Relaxed structures: P4/mbm V3B2(201) on I-42d AgInS2(110)

2 cells of V3B2(201) on 2 of AgInS2(110), with [10-2] along [1-10]; the film is strained by +0.4% and −1.5% in the plane and +0.4% along its normal. The learned potential PET-MAD placed the film on the substrate, for up to three pairs of terminations. DFT then relaxed up to 6 Å on each side of the interface, with the rest of the substrate held and the rest of the film rigid, and the same atoms of each slab alone.

The interface (22 Ag, 48 B, 22 In, 44 S and 72 V atoms), relaxed in r2SCAN+rVV10:
208
Lattice="4.9448 6.6801 0 -9.0245 6.6801 0 0 0 48" pbc="T T F"
S -6.695 7.445 6.93
S 0.29 7.445 6.93
S -2.084 4.124 7.444
S -4.124 10.804 7.444
In -8.59 6.461 7.941
In -1.606 6.461 7.941
Ag -6.331 9.622 7.98
Ag 0.654 9.622 7.98
Ag -5.825 6.828 9.205
Ag 1.16 6.828 9.205
In -1.015 3.222 9.462
S -3.261 7.445 9.456
S 3.724 7.445 9.456
In -3.055 9.902 9.462
S 1.252 4.226 9.571
S -0.788 10.906 9.571
In -4.512 3.355 11.54
In 2.472 3.355 11.54
S -2.163 4.103 11.492
S -4.202 10.783 11.492
Ag -2.015 6.637 11.559
S -6.621 7.553 11.553
S 0.363 7.553 11.553
Ag -4.055 13.317 11.559
Ag -1.02 3.34 13.616
S -5.615 4.209 13.574
S 1.37 4.209 13.574
In -5.532 6.68 13.616
In 1.452 6.68 13.616
Ag -3.06 10.02 13.616
S -3.193 7.481 13.659
S 3.791 7.481 13.659
In 0 0 15.694
Ag -4.512 3.34 15.694
Ag 2.472 3.34 15.694
S -2.123 4.209 15.736
In -2.04 6.68 15.694
S -6.686 7.481 15.651
S 0.299 7.481 15.651
S -4.163 10.889 15.736
S -1.103 0.869 17.729
S -3.143 7.549 17.729
In -1.02 3.34 17.772
S 1.319 4.141 17.814
Ag -5.532 6.68 17.772
Ag 1.452 6.68 17.772
In -3.06 10.02 17.772
S -0.721 10.821 17.814
Ag 0 0 19.849
In -4.512 3.34 19.849
In 2.472 3.34 19.849
S -2.173 4.141 19.807
Ag -2.04 6.68 19.849
S -4.213 10.821 19.807
S -6.635 7.549 19.892
S 0.35 7.549 19.892
Ag -1.02 3.34 21.927
S -5.615 4.209 21.885
S 1.37 4.209 21.885
In -5.532 6.68 21.927
In 1.452 6.68 21.927
Ag -3.06 10.02 21.927
S -3.193 7.481 21.97
S 3.791 7.481 21.97
S -4.241 10.845 23.95
In -4.056 13.28 23.948
Ag 2.414 3.267 23.976
In -2.054 6.582 23.957
S -6.668 7.43 24.012
S 0.279 7.415 24.007
Ag 0.344 9.961 24.008
S -2.19 4.114 24.12
S 3.751 7.538 25.915
S -1.069 10.771 25.926
S 1.319 4.245 26.005
S -3.124 7.401 26.011
In -0.915 3.316 26.1
Ag -5.51 6.534 26.153
In -3.515 9.957 26.219
Ag 1.082 6.932 26.39
In 0.213 9.497 27.636
In -5.976 10.158 27.747
Ag -1.605 6.945 27.91
Ag 0.05 0.434 27.952
S -1.758 3.778 28.534
S -6.233 7.07 28.592
S 1.963 6.158 28.696
S -2.564 9.605 28.757
B -0.187 1.121 30.047
B -4.687 4.449 30.019
B -0.984 6.865 30.037
V -2.644 5.337 30.128
V -7.153 8.687 30.141
B -5.509 10.235 30.056
V -3.213 2.82 30.2
V 3.779 5.787 30.177
V -7.7 6.162 30.246
V -0.736 9.093 30.175
V 1.502 4.499 30.259
V -3 7.836 30.255
V -0.661 3.155 30.676
V -5.157 6.493 30.675
V 1.111 7.025 30.731
V -3.417 10.389 30.73
B -0.49 5.455 30.866
B 3.251 7.879 30.866
B -5.005 8.811 30.87
B -1.238 11.205 30.866
B 1.119 2.922 31.985
B -3.388 6.257 31.981
B 0.358 8.666 32.005
B -4.163 12.014 32.004
V 0.099 0.878 32.191
V -4.407 4.209 32.186
V -1.309 7.081 32.183
V -5.824 10.424 32.199
V -1.906 4.581 32.418
V 2.825 6.259 32.431
V -6.418 7.925 32.418
V -1.68 9.6 32.442
V -2.485 2.102 32.74
V 0.613 4.968 32.738
V -6.992 5.439 32.736
V -3.897 8.309 32.737
B -0.402 2.948 32.902
B -4.91 6.288 32.898
B 0.821 7.216 32.917
B -3.689 10.559 32.922
B -3.299 3.744 34.064
B 2.426 4.674 34.067
B -7.811 7.083 34.063
B -2.085 8.011 34.064
V 1.405 2.652 34.222
V -3.104 5.992 34.221
V 0.01 8.857 34.23
V -4.502 12.198 34.232
V -0.807 1.35 34.521
V -5.315 4.691 34.519
V -0.59 6.358 34.523
V -5.103 9.698 34.522
V -1.187 3.873 34.814
V 1.933 6.733 34.82
V -5.697 7.21 34.814
V -2.578 10.07 34.818
B -2.815 2.299 34.975
B 0.904 4.713 34.976
B -7.326 5.639 34.975
B -3.607 8.053 34.975
B -1.999 5.505 36.136
B 3.736 6.433 36.137
B -6.511 8.845 36.136
B -0.777 9.773 36.137
V -3.63 3.939 36.296
V 2.711 4.414 36.297
V -8.142 7.279 36.296
V -1.801 7.754 36.297
V 0.503 3.116 36.585
V -4.01 6.456 36.585
V 0.718 8.127 36.586
V -3.795 11.466 36.586
V -1.712 1.813 36.879
V -6.224 5.153 36.879
V 0.118 5.628 36.878
V -4.394 8.968 36.878
B -1.518 4.064 37.049
B 2.216 6.471 37.048
B -6.03 7.404 37.049
B -2.296 9.811 37.048
B 0.096 1.517 38.189
B -4.416 4.857 38.189
B -0.692 7.271 38.189
B -5.205 10.611 38.189
V -2.336 5.704 38.372
V 4.024 6.167 38.373
V -6.848 9.044 38.372
V -0.489 9.507 38.373
V -2.915 3.219 38.69
V 1.814 4.887 38.688
V -7.427 6.559 38.69
V -2.698 8.227 38.688
V -0.394 3.587 38.91
V -4.906 6.928 38.91
V 1.431 7.406 38.91
V -3.081 10.746 38.91
B -1.425 1.54 39.103
B -5.937 4.88 39.103
B -0.226 5.822 39.104
B -4.739 9.162 39.104
V 0.359 1.315 40.353
B 1.414 3.285 40.386
V -4.153 4.655 40.353
B -3.098 6.625 40.386
V -0.962 7.464 40.353
B 0.614 9.048 40.385
V -5.475 10.804 40.353
B -3.898 12.388 40.385
V -1.595 4.945 40.766
V 3.076 6.655 40.764
V -6.107 8.285 40.766
V -1.436 9.995 40.764
V -2.157 2.446 40.915
V 0.854 5.386 40.914
V -6.669 5.786 40.915
V -3.659 8.726 40.914
B -0.152 3.339 41.114
B -4.665 6.679 41.114
B 1.124 7.566 41.115
B -3.388 10.906 41.115

The strained slab of P4/mbm V3B2(201) alone (48 B and 72 V atoms), relaxed in r2SCAN+rVV10:
120
Lattice="4.9448 6.6801 0 -9.0245 6.6801 0 0 0 25.6" pbc="T T F"
B -0.173 1.162 7.222
B -4.685 4.502 7.222
B -0.963 6.917 7.222
B -5.475 10.257 7.222
V -2.672 5.361 7.416
V 3.783 5.753 7.416
V -7.184 8.701 7.416
V -0.729 9.093 7.416
V -3.232 2.854 7.568
V 1.548 4.486 7.568
V -7.744 6.194 7.568
V -2.964 7.826 7.568
B -0.496 5.428 7.942
B 3.211 7.854 7.942
B -5.008 8.768 7.942
B -1.301 11.194 7.942
V -0.672 3.173 7.999
V -5.185 6.513 7.999
V 1.107 7.027 7.999
V -3.406 10.367 7.999
B 1.12 2.928 9.243
B -3.392 6.268 9.243
B 0.348 8.669 9.243
B -4.164 12.009 9.243
V 0.086 0.885 9.425
V -4.426 4.225 9.425
V -1.304 7.084 9.425
V -5.816 10.424 9.425
V -1.909 4.595 9.659
V 2.827 6.259 9.659
V -6.421 7.935 9.659
V -1.685 9.599 9.659
V -2.485 2.104 9.968
V 0.613 4.981 9.968
V -6.997 5.444 9.968
V -3.899 8.321 9.968
B -0.405 2.955 10.16
B -4.918 6.295 10.16
B 0.82 7.218 10.16
B -3.692 10.558 10.16
B -3.303 3.744 11.302
B 2.421 4.678 11.303
B -7.815 7.084 11.302
B -2.091 8.018 11.303
V 1.401 2.656 11.464
V -3.111 5.996 11.464
V 0.006 8.859 11.465
V -4.506 12.199 11.465
V -0.809 1.35 11.764
V -5.321 4.69 11.764
V -0.597 6.364 11.764
V -5.11 9.704 11.764
V -1.194 3.875 12.055
V 1.93 6.733 12.055
V -5.706 7.215 12.055
V -2.582 10.073 12.055
B -2.822 2.301 12.217
B 0.9 4.717 12.217
B -7.334 5.641 12.217
B -3.613 8.057 12.217
B -2.005 5.507 13.377
B 3.729 6.434 13.378
B -6.518 8.847 13.377
B -0.783 9.774 13.378
V -3.636 3.94 13.537
V 2.705 4.415 13.538
V -8.149 7.28 13.537
V -1.808 7.755 13.538
V 0.496 3.118 13.825
V -4.016 6.458 13.825
V 0.711 8.128 13.826
V -3.801 11.468 13.826
V -1.718 1.814 14.119
V -6.231 5.154 14.119
V 0.112 5.629 14.119
V -4.4 8.969 14.119
B -1.524 4.066 14.29
B 2.209 6.473 14.289
B -6.037 7.406 14.29
B -2.303 9.813 14.289
B 0.09 1.518 15.43
B -4.423 4.859 15.43
B -0.699 7.272 15.43
B -5.211 10.612 15.43
V -2.342 5.706 15.613
V 4.017 6.168 15.614
V -6.855 9.046 15.613
V -0.495 9.509 15.614
V -2.921 3.22 15.931
V 1.808 4.889 15.929
V -7.434 6.56 15.931
V -2.705 8.229 15.929
V -0.401 3.589 16.15
V -4.913 6.929 16.15
V 1.425 7.407 16.151
V -3.088 10.747 16.151
B -1.432 1.541 16.344
B -5.944 4.881 16.344
B -0.233 5.823 16.345
B -4.745 9.164 16.345
V 0.353 1.316 17.594
B 1.408 3.286 17.626
V -4.16 4.656 17.594
B -3.104 6.626 17.626
V -0.969 7.465 17.593
B 0.608 9.05 17.626
V -5.481 10.805 17.593
B -3.905 12.39 17.626
V -1.601 4.946 18.007
V 3.07 6.656 18.005
V -6.114 8.286 18.007
V -1.443 9.997 18.005
V -2.163 2.447 18.155
V 0.847 5.387 18.154
V -6.676 5.787 18.155
V -3.665 8.727 18.154
B -0.159 3.34 18.355
B -4.671 6.68 18.355
B 1.118 7.567 18.356
B -3.395 10.907 18.356
